Relaxed structures from a DFT study of W at the Σ9 (114)[1-10] symmetric tilt grain boundary in fcc Rh

They can include metastable forms and reference structures, such as a clean host or a free molecule. Learned potentials proposed many of the starting structures, and made any amorphous part.

A slab (Rh215W, net moment 4.2 μB), relaxed in r2SCAN with the first 32 atoms held:
216
Lattice="10.7498 0 0 5.3749 11.4019 0 0 0 37.09" pbc="T T F"
Rh 3.36 7.096 17.914
Rh 6.048 7.096 17.914
Rh 8.735 7.096 17.914
Rh 11.423 7.096 17.914
Rh 2.017 0.627 18.522
Rh 4.704 0.627 18.522
Rh 7.391 0.627 18.522
Rh 10.079 0.627 18.522
Rh 4.704 5.004 19.015
Rh 7.391 5.004 19.015
Rh 10.079 5.004 19.015
Rh 12.767 5.004 19.015
Rh 4.704 8.548 19.587
Rh 7.391 8.548 19.587
Rh 10.079 8.548 19.587
Rh 12.767 8.548 19.587
Rh 3.36 2.859 19.709
Rh 6.048 2.859 19.709
Rh 8.735 2.859 19.709
Rh 11.423 2.859 19.709
Rh 6.048 10.693 20.263
Rh 8.735 10.693 20.263
Rh 11.423 10.693 20.263
Rh 14.11 10.693 20.263
Rh 3.36 6.315 20.772
Rh 6.048 6.315 20.772
Rh 8.735 6.315 20.772
Rh 11.423 6.315 20.772
Rh 2.017 1.376 21.355
Rh 4.704 1.376 21.355
Rh 7.391 1.376 21.355
Rh 10.079 1.376 21.355
Rh 3.361 5.947 6.498
Rh 6.048 5.947 6.498
Rh 8.736 5.947 6.498
Rh 11.423 5.947 6.499
Rh 3.361 3.239 7.383
Rh 6.048 3.239 7.383
Rh 8.736 3.239 7.383
Rh 11.423 3.239 7.383
Rh 4.704 7.884 7.696
Rh 7.392 7.884 7.696
Rh 10.079 7.884 7.696
Rh 12.766 7.884 7.696
Rh 2.018 0.886 7.955
Rh 4.705 0.886 7.955
Rh 7.393 0.886 7.955
Rh 10.08 0.886 7.955
Rh 4.705 5.326 8.582
Rh 7.392 5.326 8.582
Rh 10.08 5.326 8.582
Rh 12.767 5.326 8.582
Rh 6.049 9.922 8.886
Rh 8.736 9.922 8.886
Rh 11.423 9.922 8.886
Rh 14.111 9.922 8.886
Rh 2.017 2.855 9.573
Rh 4.705 2.855 9.573
Rh 7.392 2.855 9.573
Rh 10.08 2.855 9.573
Rh 6.049 7.319 9.898
Rh 8.736 7.319 9.898
Rh 11.424 7.319 9.898
Rh 14.111 7.319 9.898
Rh 2.017 0.31 10.415
Rh 4.704 0.31 10.415
Rh 7.392 0.31 10.415
Rh 10.079 0.31 10.415
Rh 3.361 4.776 10.811
Rh 6.048 4.776 10.811
Rh 8.736 4.776 10.811
Rh 11.423 4.776 10.811
Rh 4.705 9.212 11.216
Rh 7.393 9.212 11.216
Rh 10.08 9.212 11.216
Rh 12.767 9.212 11.217
Rh 3.361 2.223 11.753
Rh 6.048 2.223 11.752
Rh 8.736 2.223 11.752
Rh 11.423 2.223 11.753
Rh 4.705 6.691 12.119
Rh 7.392 6.691 12.119
Rh 10.079 6.691 12.119
Rh 12.767 6.691 12.119
Rh 6.048 11.081 12.633
Rh 8.736 11.081 12.633
Rh 11.423 11.081 12.633
Rh 14.11 11.081 12.633
Rh 2.017 4.149 13.04
Rh 4.705 4.149 13.04
Rh 7.392 4.149 13.04
Rh 10.08 4.149 13.04
Rh 6.048 8.592 13.503
Rh 8.736 8.592 13.503
Rh 11.423 8.592 13.503
Rh 14.111 8.592 13.503
Rh 2.017 1.558 13.975
Rh 4.704 1.558 13.975
Rh 7.392 1.558 13.975
Rh 10.079 1.558 13.975
Rh 3.36 6.081 14.351
Rh 6.048 6.081 14.351
Rh 8.735 6.081 14.351
Rh 11.422 6.081 14.351
Rh 7.393 10.46 14.944
Rh 10.08 10.46 14.944
Rh 12.767 10.46 14.943
Rh 15.455 10.46 14.944
Rh 3.361 3.477 15.217
Rh 6.048 3.476 15.217
Rh 8.736 3.476 15.217
Rh 11.423 3.476 15.217
Rh 4.704 7.989 15.782
Rh 7.391 7.989 15.783
Rh 10.079 7.989 15.782
Rh 12.766 7.989 15.782
Rh 0.673 0.944 16.233
Rh 3.361 0.944 16.233
Rh 6.048 0.943 16.233
Rh 8.735 0.944 16.234
Rh 4.704 5.369 16.478
Rh 7.391 5.369 16.479
Rh 10.079 5.369 16.478
Rh 12.766 5.369 16.478
Rh 2.017 2.934 17.415
Rh 4.705 2.935 17.415
Rh 7.392 2.935 17.415
Rh 10.08 2.935 17.415
Rh 6.047 9.838 17.381
Rh 8.736 9.838 17.382
Rh 11.422 9.837 17.381
Rh 14.11 9.837 17.381
Rh 2.016 4.142 21.914
Rh 4.705 4.138 21.912
Rh 7.391 4.139 21.915
Rh 10.077 4.138 21.912
Rh 6.047 8.631 21.877
Rh 8.736 8.631 21.877
Rh 11.424 8.629 21.874
Rh 14.109 8.629 21.875
Rh 6.047 11.064 22.812
Rh 8.735 11.064 22.811
Rh 11.423 11.06 22.811
Rh 14.108 11.06 22.811
Rh 4.701 6.648 23.066
Rh 10.082 6.648 23.066
Rh 12.766 6.648 23.073
Rh 7.391 6.651 23.068
Rh 3.359 2.278 23.469
Rh 6.047 2.278 23.476
Rh 8.735 2.278 23.476
Rh 11.423 2.278 23.469
Rh 4.711 9.163 24.064
Rh 7.391 9.172 24.08
Rh 10.072 9.163 24.064
Rh 12.766 9.17 24.084
Rh 3.364 4.751 24.345
Rh 6.05 4.755 24.344
Rh 8.733 4.755 24.344
Rh 11.42 4.751 24.345
Rh 2.016 0.365 24.939
Rh 4.71 0.364 24.94
Rh 7.391 0.366 24.937
Rh 10.072 0.364 24.941
Rh 6.045 7.272 25.341
Rh 8.737 7.272 25.34
Rh 11.424 7.272 25.345
Rh 14.108 7.272 25.345
Rh 2.016 2.865 25.748
Rh 4.699 2.888 25.739
Rh 10.083 2.888 25.739
Rh 7.391 2.872 25.756
Rh 6.043 9.848 26.275
Rh 8.74 9.848 26.275
Rh 11.437 9.853 26.282
Rh 14.095 9.853 26.282
Rh 4.705 5.379 26.628
Rh 7.391 5.374 26.626
Rh 10.077 5.379 26.628
Rh 12.766 5.353 26.607
Rh 0.666 0.959 27.148
Rh 3.367 0.958 27.148
Rh 6.064 0.943 27.171
Rh 8.718 0.943 27.171
Rh 4.701 7.895 27.57
Rh 7.39 7.9 27.563
Rh 10.079 7.895 27.57
Rh 12.765 7.919 27.58
Rh 3.364 3.461 27.977
Rh 6.049 3.467 27.984
Rh 8.733 3.467 27.985
Rh 11.418 3.461 27.977
Rh 7.392 10.469 28.469
Rh 10.104 10.463 28.48
Rh 15.429 10.463 28.48
W 12.767 10.403 28.588
Rh 3.351 6.026 28.898
Rh 11.432 6.025 28.898
Rh 6.042 6.053 28.924
Rh 8.741 6.053 28.924
Rh 2.017 1.621 29.415
Rh 4.708 1.626 29.426
Rh 7.392 1.623 29.414
Rh 10.076 1.626 29.426
Rh 6.062 8.576 29.723
Rh 8.722 8.576 29.723
Rh 11.412 8.551 29.749
Rh 14.121 8.552 29.75
Rh 2.017 4.138 30.096
Rh 4.705 4.153 30.095
Rh 7.392 4.188 30.099
Rh 10.078 4.153 30.095
Rh 6.06 11.103 30.586
Rh 8.723 11.104 30.585
Rh 11.425 11.122 30.614
Rh 14.108 11.122 30.614

A slab (Rh215W, net moment 4.3 μB), relaxed in r2SCAN with the first 32 atoms held:
216
Lattice="10.7498 0 0 5.3749 11.4019 0 0 0 37.09" pbc="T T F"
Rh 3.36 7.096 17.914
Rh 6.048 7.096 17.914
Rh 8.735 7.096 17.914
Rh 11.423 7.096 17.914
Rh 2.017 0.627 18.522
Rh 4.704 0.627 18.522
Rh 7.391 0.627 18.522
Rh 10.079 0.627 18.522
Rh 4.704 5.004 19.015
Rh 7.391 5.004 19.015
Rh 10.079 5.004 19.015
Rh 12.767 5.004 19.015
Rh 4.704 8.548 19.587
Rh 7.391 8.548 19.587
Rh 10.079 8.548 19.587
Rh 12.767 8.548 19.587
Rh 3.36 2.859 19.709
Rh 6.048 2.859 19.709
Rh 8.735 2.859 19.709
Rh 11.423 2.859 19.709
Rh 6.048 10.693 20.263
Rh 8.735 10.693 20.263
Rh 11.423 10.693 20.263
Rh 14.11 10.693 20.263
Rh 3.36 6.315 20.772
Rh 6.048 6.315 20.772
Rh 8.735 6.315 20.772
Rh 11.423 6.315 20.772
Rh 2.017 1.376 21.355
Rh 4.704 1.376 21.355
Rh 7.391 1.376 21.355
Rh 10.079 1.376 21.355
Rh 3.361 5.947 6.498
Rh 6.048 5.947 6.498
Rh 8.736 5.947 6.498
Rh 11.423 5.947 6.498
Rh 3.361 3.239 7.384
Rh 6.048 3.239 7.384
Rh 8.735 3.239 7.384
Rh 11.423 3.239 7.384
Rh 4.704 7.884 7.696
Rh 7.392 7.884 7.696
Rh 10.079 7.884 7.696
Rh 12.766 7.884 7.696
Rh 2.017 0.884 7.956
Rh 4.704 0.884 7.956
Rh 7.392 0.884 7.956
Rh 10.079 0.884 7.956
Rh 4.705 5.326 8.582
Rh 7.392 5.326 8.582
Rh 10.08 5.326 8.582
Rh 12.767 5.326 8.582
Rh 6.048 9.923 8.886
Rh 8.736 9.923 8.886
Rh 11.423 9.923 8.886
Rh 14.111 9.923 8.886
Rh 2.017 2.854 9.573
Rh 4.705 2.854 9.573
Rh 7.392 2.854 9.573
Rh 10.079 2.854 9.573
Rh 6.049 7.318 9.898
Rh 8.736 7.318 9.898
Rh 11.424 7.318 9.898
Rh 14.111 7.318 9.898
Rh 2.017 0.31 10.416
Rh 4.704 0.31 10.416
Rh 7.392 0.31 10.416
Rh 10.079 0.31 10.416
Rh 3.361 4.776 10.811
Rh 6.048 4.776 10.811
Rh 8.736 4.776 10.811
Rh 11.423 4.776 10.811
Rh 4.705 9.211 11.216
Rh 7.393 9.211 11.216
Rh 10.08 9.211 11.216
Rh 12.767 9.211 11.216
Rh 3.361 2.223 11.753
Rh 6.048 2.223 11.753
Rh 8.736 2.223 11.753
Rh 11.423 2.223 11.753
Rh 4.705 6.691 12.119
Rh 7.392 6.691 12.119
Rh 10.079 6.691 12.119
Rh 12.767 6.691 12.119
Rh 6.048 11.08 12.633
Rh 8.736 11.081 12.633
Rh 11.423 11.08 12.633
Rh 14.11 11.081 12.633
Rh 2.017 4.149 13.041
Rh 4.705 4.149 13.041
Rh 7.392 4.149 13.041
Rh 10.08 4.149 13.04
Rh 6.048 8.592 13.503
Rh 8.736 8.592 13.503
Rh 11.423 8.592 13.503
Rh 14.111 8.592 13.503
Rh 2.017 1.558 13.975
Rh 4.704 1.558 13.975
Rh 7.392 1.558 13.975
Rh 10.079 1.558 13.975
Rh 3.36 6.081 14.351
Rh 6.048 6.081 14.351
Rh 8.735 6.081 14.351
Rh 11.422 6.081 14.351
Rh 7.393 10.46 14.944
Rh 10.08 10.46 14.944
Rh 12.767 10.46 14.944
Rh 15.455 10.46 14.944
Rh 3.361 3.476 15.217
Rh 6.048 3.476 15.217
Rh 8.736 3.476 15.217
Rh 11.423 3.476 15.217
Rh 4.704 7.988 15.782
Rh 7.392 7.988 15.782
Rh 10.079 7.989 15.783
Rh 12.766 7.989 15.783
Rh 0.673 0.943 16.233
Rh 3.361 0.943 16.234
Rh 6.048 0.943 16.234
Rh 8.735 0.943 16.234
Rh 4.704 5.368 16.479
Rh 7.391 5.368 16.479
Rh 10.079 5.368 16.479
Rh 12.766 5.368 16.479
Rh 2.017 2.934 17.415
Rh 4.705 2.934 17.415
Rh 7.392 2.934 17.415
Rh 10.079 2.934 17.415
Rh 6.047 9.837 17.382
Rh 8.735 9.837 17.383
Rh 11.422 9.838 17.384
Rh 14.11 9.837 17.383
Rh 2.016 4.137 21.922
Rh 4.705 4.14 21.914
Rh 7.389 4.14 21.915
Rh 10.078 4.137 21.922
Rh 6.048 8.627 21.875
Rh 8.735 8.628 21.874
Rh 11.423 8.628 21.876
Rh 14.11 8.628 21.875
Rh 6.047 11.059 22.812
Rh 8.732 11.062 22.809
Rh 11.422 11.061 22.809
Rh 14.112 11.062 22.809
Rh 4.704 6.642 23.065
Rh 7.391 6.642 23.065
Rh 10.077 6.646 23.07
Rh 12.768 6.646 23.07
Rh 3.368 2.281 23.455
Rh 6.048 2.282 23.477
Rh 8.727 2.281 23.455
Rh 11.423 2.275 23.481
Rh 4.703 9.172 24.073
Rh 7.392 9.172 24.073
Rh 10.079 9.171 24.075
Rh 12.766 9.172 24.075
Rh 11.423 4.752 24.348
Rh 3.358 4.752 24.361
Rh 6.048 4.756 24.365
Rh 8.738 4.751 24.36
Rh 2.011 0.364 24.939
Rh 4.701 0.367 24.935
Rh 7.395 0.367 24.935
Rh 10.084 0.364 24.939
Rh 6.048 7.268 25.34
Rh 8.726 7.282 25.33
Rh 11.422 7.267 25.339
Rh 14.119 7.282 25.331
Rh 2.007 2.876 25.761
Rh 4.701 2.876 25.761
Rh 7.394 2.876 25.761
Rh 10.088 2.877 25.76
Rh 6.048 9.814 26.266
Rh 8.731 9.847 26.272
Rh 11.422 9.842 26.271
Rh 14.114 9.847 26.272
Rh 4.696 5.373 26.635
Rh 7.399 5.373 26.634
Rh 12.749 5.36 26.65
Rh 10.095 5.361 26.65
Rh 3.36 0.96 27.15
Rh 6.048 0.965 27.149
Rh 8.735 0.959 27.15
Rh 0.673 1.007 27.167
Rh 4.697 7.886 27.57
Rh 7.397 7.885 27.57
Rh 10.08 7.893 27.565
Rh 12.763 7.893 27.565
Rh 3.327 3.46 27.994
Rh 6.047 3.467 27.991
Rh 8.768 3.459 27.993
W 11.422 3.481 28.057
Rh 7.386 10.462 28.472
Rh 10.076 10.467 28.47
Rh 12.77 10.467 28.47
Rh 15.46 10.462 28.471
Rh 3.358 6.038 28.928
Rh 6.048 6.033 28.915
Rh 8.738 6.037 28.929
Rh 11.423 6.048 28.906
Rh 2.004 1.611 29.425
Rh 4.698 1.615 29.428
Rh 7.399 1.615 29.428
Rh 10.092 1.611 29.424
Rh 6.048 8.565 29.722
Rh 8.74 8.569 29.722
Rh 11.423 8.596 29.738
Rh 14.106 8.569 29.722
Rh 4.714 4.134 30.1
Rh 7.381 4.134 30.1
Rh 2.013 4.158 30.127
Rh 10.083 4.158 30.128
Rh 6.048 11.082 30.601
Rh 8.747 11.057 30.609
Rh 11.423 11.107 30.591
Rh 14.099 11.057 30.609
